Relaxed crystal structures

Hf2BeC2 (R3m), relaxed in r2SCAN:
{"group": "R3m", "cell": {"a": 3.224, "c": 18.42}, "sites": [["C", "3a", 0, 0, 0], ["Hf", "3a", 0, 0, 0.4018], ["Hf", "3a", 0, 0, 0.5949], ["Be", "3a", 0, 0, 0.1666], ["C", "3a", 0, 0, 0.8275]]}

Hf3SiC4 (R3m), relaxed in r2SCAN:
{"group": "R3m", "cell": {"a": 3.265, "c": 31.885}, "sites": [["Hf", "3a", 0, 0, 0], ["Hf", "3a", 0, 0, 0.4184], ["Hf", "3a", 0, 0, 0.5827], ["C", "3a", 0, 0, 0.7043], ["C", "3a", 0, 0, 0.1188], ["C", "3a", 0, 0, 0.8661], ["C", "3a", 0, 0, 0.2865], ["Si", "3a", 0, 0, 0.1738]]}

Hf3TiB2C3 (P3m1), relaxed in r2SCAN:
{"group": "P3m1", "cell": {"a": 3.204, "c": 11.319}, "sites": [["Ti", "1a", 0, 0, 0], ["C", "1c", "2/3", "1/3", 0.1013], ["Hf", "1b", "1/3", "2/3", 0.2237], ["C", "1a", 0, 0, 0.3414], ["Hf", "1c", "2/3", "1/3", 0.4603], ["C", "1b", "1/3", "2/3", 0.5812], ["Hf", "1a", 0, 0, 0.6957], ["B", "1b", "1/3", "2/3", 0.8587], ["B", "1c", "2/3", "1/3", 0.8485]]}

Hf3Be2C4 (C2/c), relaxed in r2SCAN:
{"group": "C2/c", "cell": {"a": 9.563, "b": 7.595, "c": 5.475, "beta": 94.01}, "sites": [["Hf", "8f", 0.1306, 0.1252, 0.6064], ["Hf", "4e", 0, 0.3978, 0.25], ["Be", "8f", 0.2988, 0.1297, 0.083], ["C", "8f", 0.1014, 0.1698, 0.0079], ["C", "8f", 0.3393, 0.0782, 0.4227]]}
